Relaxed point defects in BN (P63/mmc)

Each is one defect in a periodic cell, named by the atoms that it adds and removes. Nearby atoms may have rearranged, and its site needn't be the most stable one. Unless it was free, the lattice is the bulk crystal's, which may come from another functional.

One interstitial Ru atom (B40N40Ru, charge +1, atomic moments summing to 1 μB), loosely relaxed in r2SCAN+rVV10:
81
Lattice="-6.2482 -2.1644 -7.006 6.2482 -2.1644 -7.006 -1.2496 -6.4933 7.006" pbc="T T T"
N -0.013 -4.926 -12.241
B -3.713 -3.016 -8.901
B -1.232 -7.309 -8.818
N -1.225 -5.872 -8.815
N 1.271 -5.874 -8.778
B -2.474 -5.159 -8.839
B 2.518 -5.154 -8.762
B 0.023 -5.149 -8.779
N -2.467 -3.717 -8.843
N 0.023 -3.708 -8.756
N 2.521 -3.712 -8.756
B -1.224 -2.99 -8.764
B 3.765 -2.993 -8.777
B 1.272 -2.988 -8.734
B 1.23 -5.652 -5.265
B 3.727 -5.657 -5.285
N -2.523 -4.929 -5.259
N -0.024 -4.936 -5.284
N 2.48 -4.935 -5.306
B -2.502 -3.496 -5.279
B -0.016 -3.495 -5.309
B 2.476 -3.494 -5.319
B 4.962 -3.5 -5.299
N -1.27 -2.769 -5.303
N 1.229 -2.772 -5.316
N 3.73 -2.77 -5.317
N -2.531 -9.257 -5.181
B -2.523 -7.815 -5.185
N -3.771 -7.099 -5.202
N -1.273 -7.095 -5.177
N 1.229 -7.093 -5.194
B -3.766 -5.663 -5.205
B -1.27 -5.654 -5.244
N -5.019 -4.952 -5.158
B -5.019 -3.527 -5.153
N -3.777 -2.76 -5.215
B -1.283 -9.956 -5.13
B -0.02 -7.799 -5.127
N -0.022 -9.248 -5.025
N 1.274 -1.56 -2.003
B -6.227 -7.279 -1.871
N -6.227 -5.854 -1.86
B 1.271 -3.009 -1.899
N -1.239 -1.556 -1.851
B 0.007 -0.855 -1.909
N -4.985 -8.046 -1.791
B 3.753 -7.312 -1.753
N 3.774 -5.879 -1.765
B 0.021 -5.157 -1.76
B 2.52 -5.155 -1.78
B -4.974 -5.147 -1.786
N -2.48 -3.711 -1.772
N 0.023 -3.716 -1.833
N 2.524 -3.714 -1.845
B -1.231 -2.999 -1.821
N -2.478 -8.038 -1.705
N 0.024 -8.039 -1.71
N 2.523 -8.041 -1.729
B -3.71 -7.309 -1.723
B -1.223 -7.316 -1.704
B 1.269 -7.315 -1.719
N -3.727 -5.876 -1.73
N -1.228 -5.876 -1.718
N 1.275 -5.874 -1.743
B -2.474 -5.151 -1.734
Ru -6.251 -8.652 -0.011
B -2.514 -7.817 1.749
B -0.019 -7.823 1.714
B 2.474 -7.819 1.747
N -1.268 -7.1 1.735
N 1.227 -7.099 1.742
B -1.269 -5.658 1.745
N -1.267 -2.769 1.718
N -3.757 -7.089 1.827
B 1.229 -5.658 1.767
B -3.765 -5.646 1.801
N -2.517 -4.933 1.758
N -0.022 -4.938 1.768
B -0.021 -3.5 1.777
B -5.004 -7.788 1.884
N -1.22 -5.884 5.191

One interstitial Ru atom (B40N40Ru), loosely relaxed in r2SCAN+rVV10:
81
Lattice="-6.2482 -2.1644 -7.006 6.2482 -2.1644 -7.006 -1.2496 -6.4933 7.006" pbc="T T T"
N 0.02 -4.851 -12.206
B -2.506 -5.225 -8.852
B -3.778 -3.095 -8.877
B -1.255 -7.375 -8.81
N -1.253 -5.937 -8.805
B -0.006 -5.214 -8.752
N -2.506 -3.786 -8.818
N 1.246 -5.934 -8.745
B 2.495 -5.215 -8.73
N -0.007 -3.773 -8.713
N 2.496 -3.775 -8.705
B -1.264 -3.061 -8.728
B 1.244 -3.053 -8.69
B 3.75 -3.063 -8.725
Ru -4.997 -2.17 -6.994
N 1.255 -2.701 -5.358
B 3.757 -5.581 -5.277
N 0.004 -4.86 -5.255
N 2.509 -4.859 -5.305
B -2.487 -3.42 -5.281
B 0.005 -3.42 -5.322
B 2.507 -3.418 -5.34
B 5.002 -3.419 -5.29
N -1.25 -2.696 -5.327
N 3.762 -2.697 -5.335
N -2.491 -9.181 -5.204
B -2.49 -7.743 -5.157
B 2.506 -7.737 -5.189
N -3.744 -7.032 -5.191
B -3.741 -5.595 -5.175
B -1.245 -5.581 -5.198
B 1.258 -5.579 -5.229
N -2.5 -4.858 -5.235
N -3.756 -2.687 -5.203
B -1.215 -9.87 -5.137
N -1.245 -7.016 -5.087
N 1.259 -7.013 -5.113
N -4.993 -4.891 -5.114
B -4.991 -3.46 -5.149
B 0.01 -7.732 -4.978
N 0.009 -9.153 -4.804
N 1.244 -1.649 -2.186
B 1.242 -3.073 -2.02
N -6.251 -5.914 -1.851
N -0.008 -3.79 -1.89
N 2.497 -3.788 -1.913
B 0.015 -0.933 -1.867
N -5.015 -8.118 -1.784
B -6.254 -7.345 -1.819
N 3.75 -5.947 -1.756
B -5.004 -5.208 -1.77
B -0.007 -5.225 -1.775
B 2.495 -5.223 -1.802
N -2.508 -3.781 -1.753
B -1.256 -3.066 -1.819
N -1.255 -1.625 -1.8
N -2.509 -8.107 -1.671
N 2.5 -8.108 -1.682
B -3.749 -7.384 -1.698
B -1.255 -7.385 -1.667
B 1.244 -7.385 -1.686
B 3.738 -7.385 -1.713
N -3.759 -5.944 -1.713
N -1.257 -5.943 -1.699
N 1.247 -5.944 -1.748
B -2.506 -5.223 -1.719
N -0.004 -8.104 -1.65
B 0.007 -7.751 1.681
B -2.5 -7.741 1.711
B 2.516 -7.742 1.72
N -1.246 -7.028 1.698
N 1.258 -7.031 1.708
B -1.243 -5.587 1.73
N -1.238 -2.694 1.734
N -3.742 -7.013 1.789
B 1.257 -5.591 1.759
N -2.489 -4.858 1.759
N 0.005 -4.869 1.759
B 0.007 -3.431 1.801
B -5.015 -7.705 1.865
N -1.242 -5.955 5.222

Be in place of one B atom (B39BeN40, atomic moments summing to 0.7 μB), loosely relaxed in r2SCAN+rVV10:
80
Lattice="-6.2481 -2.1644 -7.0053 6.2481 -2.1644 -7.0053 -1.2496 -6.4933 7.0053" pbc="T T T"
N 0.034 -4.378 -12.145
N 1.21 -6.538 -8.752
B 3.708 -3.65 -8.759
B -1.289 -7.981 -8.74
N -1.286 -6.538 -8.737
B -2.536 -5.815 -8.739
B -0.039 -5.814 -8.738
N -2.536 -4.373 -8.725
N -0.037 -4.372 -8.711
N 2.461 -4.375 -8.745
B -3.785 -3.65 -8.741
B -1.287 -3.65 -8.719
B 1.212 -3.65 -8.732
B 2.541 -7.172 -5.271
N -3.724 -6.434 -5.267
N 1.308 -6.42 -5.264
B -3.71 -5.008 -5.262
B 1.298 -4.991 -5.272
B 3.776 -5.019 -5.282
N -4.953 -4.305 -5.266
N -2.458 -4.282 -5.255
N 0.042 -4.28 -5.258
N 2.542 -4.271 -5.273
N 5.02 -4.316 -5.267
B 0.037 -2.842 -5.268
B 2.55 -2.828 -5.25
N -1.208 -2.12 -5.262
N 1.285 -2.123 -5.264
B -2.48 -7.163 -5.204
B 0.068 -7.161 -5.199
N -1.206 -6.442 -5.214
B -1.207 -5.007 -5.246
B -4.969 -2.864 -5.205
B 5.039 -2.871 -5.208
B -2.463 -2.838 -5.247
N -3.708 -2.124 -5.213
N 3.79 -2.116 -5.214
Be -1.206 -9.334 -5.1
N -2.538 -8.564 -5.139
N 0.124 -8.562 -5.139
N 2.463 -8.701 -1.75
B 1.211 -7.981 -1.75
N 1.214 -6.538 -1.755
B -2.539 -5.817 -1.758
B -0.037 -5.817 -1.762
B 2.462 -5.813 -1.751
N -2.537 -4.374 -1.769
N -0.038 -4.374 -1.771
N 2.463 -4.37 -1.755
B -3.789 -3.653 -1.754
B -1.288 -3.651 -1.769
B 1.211 -3.651 -1.758
N -1.289 -2.208 -1.766
N 1.214 -2.208 -1.756
B -0.038 -1.488 -1.755
N -5.037 -8.701 -1.736
N -2.536 -8.701 -1.709
N -0.037 -8.701 -1.716
B -6.288 -7.98 -1.738
B -3.787 -7.982 -1.736
B -1.287 -7.98 -1.733
B 3.711 -7.98 -1.745
N -6.286 -6.537 -1.745
N -3.787 -6.539 -1.749
N -1.287 -6.537 -1.749
N 3.71 -6.537 -1.748
B -5.037 -5.816 -1.743
B -2.452 -7.171 1.727
B 0.031 -7.175 1.731
N -1.211 -6.452 1.714
N -3.685 -6.449 1.739
N 1.261 -6.446 1.745
B -1.214 -5.012 1.708
B 1.284 -5.005 1.734
N -2.461 -4.293 1.708
N 0.032 -4.288 1.712
B 0.037 -2.847 1.732
B -4.944 -7.157 1.804
B 2.522 -7.151 1.802
N -1.288 -6.54 5.255
